Relaxed surfaces of Ca6HfO8 (Fm-3m)

Miller indices refer to the conventional cell with roughly a = 9.5 Å. A slab's termination, or an adsorbate's site, needn't be the most stable one. Unless it was free, the lattice is the bulk crystal's, which may come from another functional.

A (100) slab with F added as an adsorbate (12 Ca, 1 F, 2 Hf and 16 O atoms, net moment 1 μB), relaxed in r2SCAN with the first 19 atoms held:
31
Lattice="6.738 0 0 0 6.738 0 0 0 24.5489" pbc="T T F"
Ca 5.075 2.155 6.199
O 0 3.369 6.25
Ca 1.663 4.583 6.199
O 3.369 3.369 6.469
O 4.847 1.859 8.432
O 1.891 4.879 8.432
Ca 0 3.369 8.577
Hf 3.369 3.369 8.602
Ca 3.369 0 8.723
O 1.93 1.888 8.814
O 4.808 4.85 8.814
O 3.369 3.369 10.722
O 3.369 0 11.013
Ca 5.096 1.645 10.997
O 0 3.369 11.036
Ca 1.642 5.092 10.997
Ca 1.727 1.724 11.052
Ca 5.011 5.014 11.052
O 0 0 11.327
O 5.268 1.455 13.242
O 1.471 5.286 13.243
Hf 6.737 0.001 13.418
Ca 0.002 3.37 13.426
Ca 3.368 0.001 13.453
O 1.483 1.5 13.589
O 5.256 5.239 13.587
O 6.735 0.002 15.553
Ca 1.445 1.5 15.809
F 0.002 3.37 15.811
Ca 5.293 5.235 15.808
O 3.369 6.735 15.895

A (100) slab (12 Ca, 2 Hf and 16 O atoms), relaxed in r2SCAN with the first 19 atoms held:
30
Lattice="6.738 0 0 0 6.738 0 0 0 24.5489" pbc="T T F"
Ca 5.075 2.155 6.199
O 0 3.369 6.25
Ca 1.663 4.583 6.199
O 3.369 3.369 6.469
O 4.847 1.859 8.432
O 1.891 4.879 8.432
Ca 0 3.369 8.577
Hf 3.369 3.369 8.602
Ca 3.369 0 8.723
O 1.93 1.888 8.814
O 4.808 4.85 8.814
O 3.369 3.369 10.722
O 3.369 0 11.013
Ca 5.096 1.645 10.997
O 0 3.369 11.036
Ca 1.642 5.092 10.997
Ca 1.727 1.724 11.052
Ca 5.011 5.014 11.052
O 0 0 11.327
O 5.3 1.481 13.235
O 1.438 5.257 13.235
Ca 0 3.369 13.326
Hf 0 0 13.447
Ca 3.369 0 13.472
O 1.478 1.51 13.617
O 5.26 5.228 13.618
O 0 0 15.581
O 3.369 0 15.8
Ca 1.706 1.214 15.852
Ca 5.032 5.524 15.852
